Relaxed structures from a DFT study of Al(CH3)2I adsorbed on Mo(321)

They can include metastable forms and reference structures, such as a clean host or a free molecule. Learned potentials proposed many of the starting structures, and made any amorphous part.

A slab (AlC2H6IMo66), relaxed in rev-vdW-DF2 with the first 30 atoms held:
76
Lattice="9.9571 0 0 -1.9914 11.1768 0 0 0 27.5" pbc="T T F"
Mo 0 0 6
Mo 7.966 1.863 6
Mo 5.974 3.726 6
Mo 3.983 5.588 6
Mo 1.991 7.451 6
Mo 0 9.314 6
Mo 2.987 0.532 6.841
Mo 0.996 2.395 6.841
Mo 8.961 4.258 6.841
Mo 6.97 6.121 6.841
Mo 4.978 7.983 6.841
Mo 2.987 9.846 6.841
Mo 5.974 1.065 7.683
Mo 3.983 2.927 7.683
Mo 1.991 4.79 7.683
Mo 0 6.653 7.683
Mo 7.966 8.516 7.683
Mo 5.974 10.379 7.683
Mo 8.961 1.597 8.525
Mo 6.97 3.46 8.525
Mo 4.978 5.322 8.525
Mo 2.987 7.185 8.525
Mo 0.996 9.048 8.525
Mo -0.996 10.911 8.525
Mo 3.983 0.266 9.366
Mo 1.991 2.129 9.366
Mo 0 3.992 9.366
Mo 7.966 5.854 9.366
Mo 5.974 7.717 9.366
Mo 3.983 9.58 9.366
Mo 6.995 0.793 10.218
Mo 4.999 2.658 10.219
Mo 3.008 4.515 10.198
Mo 1.019 6.388 10.214
Mo -0.977 8.243 10.213
Mo 6.99 10.103 10.216
Mo 0.043 1.308 11.065
Mo 8.002 3.175 11.07
Mo 6.017 5.04 11.084
Mo 4.029 6.885 11.068
Mo 2.036 8.761 11.067
Mo 0.043 10.623 11.067
Mo 3.02 1.846 11.911
Mo 1.015 3.721 11.86
Mo -0.954 5.572 11.907
Mo 7.007 7.415 11.925
Mo 5.019 9.284 11.91
Mo 3.031 11.161 11.901
Mo 3.982 4.233 12.749
Mo 2.005 6.095 12.745
Mo 7.994 0.517 12.776
Mo 6.002 2.367 12.767
Mo 0.018 7.971 12.767
Mo 7.993 9.837 12.766
Mo 0.98 1.093 13.466
Mo 8.992 2.929 13.451
Mo 2.942 8.562 13.46
Mo 0.97 10.411 13.486
Mo 6.987 4.798 13.565
Mo 4.934 6.675 13.579
Mo 0.034 5.306 14.22
Mo 7.981 7.197 14.23
Mo 5.973 9.061 14.221
Mo 3.965 10.895 14.237
Mo 3.999 1.525 14.273
Mo 2 3.485 14.285
Al 4.837 4.512 15.27
H 7.583 3.949 15.569
H 4.191 7.256 15.574
C 6.59 3.944 16.099
C 4.244 6.263 16.111
H 6.481 2.894 16.408
H 3.205 6.127 16.454
I 3.068 2.582 16.774
H 6.746 4.588 16.981
H 4.909 6.455 16.969

A slab (AlC2H6IMo66), relaxed in rev-vdW-DF2 with the first 30 atoms held:
76
Lattice="9.9571 0 0 -1.9914 11.1768 0 0 0 27.5" pbc="T T F"
Mo 0 0 6
Mo 7.966 1.863 6
Mo 5.974 3.726 6
Mo 3.983 5.588 6
Mo 1.991 7.451 6
Mo 0 9.314 6
Mo 2.987 0.532 6.841
Mo 0.996 2.395 6.841
Mo 8.961 4.258 6.841
Mo 6.97 6.121 6.841
Mo 4.978 7.983 6.841
Mo 2.987 9.846 6.841
Mo 5.974 1.065 7.683
Mo 3.983 2.927 7.683
Mo 1.991 4.79 7.683
Mo 0 6.653 7.683
Mo 7.966 8.516 7.683
Mo 5.974 10.379 7.683
Mo 8.961 1.597 8.525
Mo 6.97 3.46 8.525
Mo 4.978 5.322 8.525
Mo 2.987 7.185 8.525
Mo 0.996 9.048 8.525
Mo -0.996 10.911 8.525
Mo 3.983 0.266 9.366
Mo 1.991 2.129 9.366
Mo 0 3.992 9.366
Mo 7.966 5.854 9.366
Mo 5.974 7.717 9.366
Mo 3.983 9.58 9.366
Mo 6.993 0.795 10.219
Mo 4.993 2.653 10.22
Mo 2.998 4.514 10.216
Mo 1.014 6.387 10.208
Mo -0.972 8.246 10.22
Mo 6.994 10.112 10.218
Mo 6.005 5.029 11.043
Mo 0.037 1.315 11.073
Mo 7.999 3.168 11.067
Mo 4.02 6.889 11.059
Mo 2.029 8.755 11.069
Mo 0.044 10.622 11.072
Mo 3.015 1.852 11.919
Mo 1.002 3.735 11.857
Mo -0.958 5.575 11.889
Mo 6.994 7.438 11.896
Mo 5.018 9.294 11.905
Mo 3.024 11.16 11.903
Mo 7.989 0.515 12.779
Mo 5.99 2.372 12.782
Mo 3.995 4.232 12.765
Mo 2.023 6.086 12.765
Mo 0.02 7.955 12.761
Mo 7.996 9.83 12.772
Mo 0.977 1.109 13.464
Mo 8.954 2.978 13.502
Mo 6.939 4.814 13.488
Mo 4.953 6.66 13.475
Mo 2.963 8.533 13.476
Mo 0.975 10.399 13.481
Mo 7.869 7.172 14.207
Mo 5.953 9.017 14.236
Mo 3.969 10.869 14.238
Mo 4.008 1.517 14.279
Mo 1.964 3.472 14.293
Mo 0.064 5.269 14.326
Al 8.082 4.478 15.915
H 0.596 6.307 16.26
C -0.147 5.56 16.635
I 3.15 2.678 16.68
H 0.41 4.848 17.265
H -0.8 6.16 17.296
H 7.163 2.644 17.439
C 7.237 3.739 17.532
H 6.212 4.125 17.643
H 7.8 3.974 18.448

A slab (AlC2H6IMo66), relaxed in rev-vdW-DF2 with the first 30 atoms held:
76
Lattice="9.9571 0 0 -1.9914 11.1768 0 0 0 27.5" pbc="T T F"
Mo 0 0 6
Mo 7.966 1.863 6
Mo 5.974 3.726 6
Mo 3.983 5.588 6
Mo 1.991 7.451 6
Mo 0 9.314 6
Mo 2.987 0.532 6.841
Mo 0.996 2.395 6.841
Mo 8.961 4.258 6.841
Mo 6.97 6.121 6.841
Mo 4.978 7.983 6.841
Mo 2.987 9.846 6.841
Mo 5.974 1.065 7.683
Mo 3.983 2.927 7.683
Mo 1.991 4.79 7.683
Mo 0 6.653 7.683
Mo 7.966 8.516 7.683
Mo 5.974 10.379 7.683
Mo 8.961 1.597 8.525
Mo 6.97 3.46 8.525
Mo 4.978 5.322 8.525
Mo 2.987 7.185 8.525
Mo 0.996 9.048 8.525
Mo -0.996 10.911 8.525
Mo 3.983 0.266 9.366
Mo 1.991 2.129 9.366
Mo 0 3.992 9.366
Mo 7.966 5.854 9.366
Mo 5.974 7.717 9.366
Mo 3.983 9.58 9.366
Mo 6.995 0.795 10.213
Mo 5.002 2.662 10.228
Mo 3.009 4.519 10.219
Mo 1.01 6.376 10.218
Mo -0.976 8.237 10.211
Mo 6.996 10.105 10.215
Mo 4.014 6.891 11.043
Mo 0.039 1.311 11.063
Mo 7.998 3.174 11.078
Mo 6.011 5.04 11.071
Mo 2.03 8.756 11.061
Mo 0.039 10.612 11.066
Mo 3.021 1.837 11.897
Mo 1.034 3.711 11.918
Mo -0.966 5.572 11.917
Mo 7.007 7.43 11.887
Mo 5.008 9.3 11.893
Mo 3.029 11.154 11.9
Mo 7.999 0.518 12.768
Mo 5.992 2.383 12.754
Mo 4.008 4.245 12.78
Mo 2.045 6.124 12.768
Mo 0.051 7.946 12.771
Mo 7.998 9.816 12.755
Mo 0.982 1.07 13.476
Mo 8.974 2.87 13.505
Mo 4.963 6.678 13.49
Mo 2.965 8.553 13.489
Mo 0.972 10.385 13.488
Mo 6.956 4.855 13.565
Mo 3.969 1.551 14.211
Mo 2.004 3.433 14.222
Mo -0.017 5.312 14.238
Mo 5.881 9.049 14.208
Mo 3.959 10.888 14.24
Mo 7.996 7.222 14.324
Al 6.027 6.494 15.935
I 8.213 3.78 16.042
H -1.42 8.262 16.244
C 7.818 7.495 16.63
H 8.406 6.785 17.234
H 4.341 5.176 17.35
H 7.178 8.075 17.321
C 5.142 5.891 17.586
H 4.685 6.745 18.112
H 5.849 5.405 18.277

A slab (AlC2H6IMo66), relaxed in rev-vdW-DF2 with the first 30 atoms held:
76
Lattice="9.9571 0 0 -1.9914 11.1768 0 0 0 27.5" pbc="T T F"
Mo 0 0 6
Mo 7.966 1.863 6
Mo 5.974 3.726 6
Mo 3.983 5.588 6
Mo 1.991 7.451 6
Mo 0 9.314 6
Mo 2.987 0.532 6.841
Mo 0.996 2.395 6.841
Mo 8.961 4.258 6.841
Mo 6.97 6.121 6.841
Mo 4.978 7.983 6.841
Mo 2.987 9.846 6.841
Mo 5.974 1.065 7.683
Mo 3.983 2.927 7.683
Mo 1.991 4.79 7.683
Mo 0 6.653 7.683
Mo 7.966 8.516 7.683
Mo 5.974 10.379 7.683
Mo 8.961 1.597 8.525
Mo 6.97 3.46 8.525
Mo 4.978 5.322 8.525
Mo 2.987 7.185 8.525
Mo 0.996 9.048 8.525
Mo -0.996 10.911 8.525
Mo 3.983 0.266 9.366
Mo 1.991 2.129 9.366
Mo 0 3.992 9.366
Mo 7.966 5.854 9.366
Mo 5.974 7.717 9.366
Mo 3.983 9.58 9.366
Mo 6.992 0.793 10.219
Mo 4.993 2.651 10.218
Mo 3.007 4.511 10.212
Mo 1.022 6.379 10.215
Mo -0.971 8.246 10.213
Mo 6.993 10.113 10.228
Mo 7.997 3.166 11.043
Mo 0.037 1.314 11.071
Mo 6.013 5.031 11.061
Mo 4.022 6.886 11.066
Mo 2.03 8.763 11.063
Mo 0.033 10.625 11.078
Mo 3.017 1.846 11.917
Mo 1.033 3.704 11.887
Mo -0.966 5.574 11.893
Mo 7.012 7.429 11.9
Mo 5.012 9.288 11.897
Mo 3.025 11.163 11.918
Mo 7.991 0.519 12.78
Mo 6.028 2.398 12.768
Mo 4.034 4.22 12.771
Mo 2.024 6.091 12.755
Mo 0.033 7.969 12.768
Mo 7.983 9.834 12.754
Mo 8.945 2.953 13.49
Mo 6.947 4.827 13.49
Mo 4.955 6.659 13.488
Mo 2.973 8.521 13.476
Mo 1.008 10.322 13.505
Mo 0.982 1.129 13.564
Mo 3.965 1.586 14.238
Mo -0.093 5.323 14.208
Mo 7.942 7.162 14.24
Mo 5.96 9.002 14.211
Mo 3.996 10.884 14.222
Mo 2.022 3.497 14.324
Al 0.055 2.758 15.933
I 2.239 0.056 16.043
H 2.554 4.54 16.246
C 1.84 3.769 16.631
H 2.43 3.061 17.234
H 8.395 1.357 17.347
H 1.196 4.345 17.321
C 9.123 2.148 17.579
H 8.575 2.98 18.05
H -0.115 1.755 18.316

A slab (AlC2H6IMo66), relaxed in rev-vdW-DF2 with the first 30 atoms held:
76
Lattice="9.9571 0 0 -1.9914 11.1768 0 0 0 27.5" pbc="T T F"
Mo 0 0 6
Mo 7.966 1.863 6
Mo 5.974 3.726 6
Mo 3.983 5.588 6
Mo 1.991 7.451 6
Mo 0 9.314 6
Mo 2.987 0.532 6.841
Mo 0.996 2.395 6.841
Mo 8.961 4.258 6.841
Mo 6.97 6.121 6.841
Mo 4.978 7.983 6.841
Mo 2.987 9.846 6.841
Mo 5.974 1.065 7.683
Mo 3.983 2.927 7.683
Mo 1.991 4.79 7.683
Mo 0 6.653 7.683
Mo 7.966 8.516 7.683
Mo 5.974 10.379 7.683
Mo 8.961 1.597 8.525
Mo 6.97 3.46 8.525
Mo 4.978 5.322 8.525
Mo 2.987 7.185 8.525
Mo 0.996 9.048 8.525
Mo -0.996 10.911 8.525
Mo 3.983 0.266 9.366
Mo 1.991 2.129 9.366
Mo 0 3.992 9.366
Mo 7.966 5.854 9.366
Mo 5.974 7.717 9.366
Mo 3.983 9.58 9.366
Mo 6.993 0.795 10.21
Mo 4.996 2.662 10.224
Mo 3.011 4.512 10.22
Mo 1.015 6.376 10.201
Mo -0.974 8.244 10.218
Mo 6.992 10.106 10.217
Mo 0.046 1.307 11.07
Mo 8.009 3.176 11.066
Mo 6.016 5.034 11.084
Mo 4.025 6.882 11.061
Mo 2.04 8.758 11.071
Mo 0.044 10.624 11.067
Mo 3.023 1.848 11.911
Mo 1.034 3.699 11.88
Mo -0.967 5.584 11.893
Mo 7.011 7.444 11.91
Mo 5.001 9.293 11.905
Mo 3.03 11.16 11.899
Mo 1.991 6.107 12.727
Mo 8.004 0.525 12.759
Mo 6.005 2.378 12.778
Mo 4.005 4.251 12.832
Mo 0.044 7.988 12.755
Mo 7.981 9.821 12.779
Mo 0.973 1.084 13.482
Mo 8.967 2.943 13.475
Mo 6.97 4.749 13.479
Mo 2.98 8.542 13.488
Mo 0.967 10.406 13.482
Mo 4.975 6.649 13.55
Mo 3.974 1.547 14.226
Mo -0.035 5.345 14.198
Mo 7.992 7.134 14.227
Mo 3.972 10.901 14.236
Mo 2.063 3.445 14.329
Mo 5.923 9.155 14.259
Al 2.766 5.909 15.27
I 6.05 7.16 16.271
H 1.982 2.976 16.499
C 2.352 4.037 16.509
H 2.73 8.159 16.594
C 2.482 7.111 16.833
H 3.339 3.994 17
H 1.412 7.086 17.104
H 1.658 4.572 17.174
H 3.065 6.817 17.721
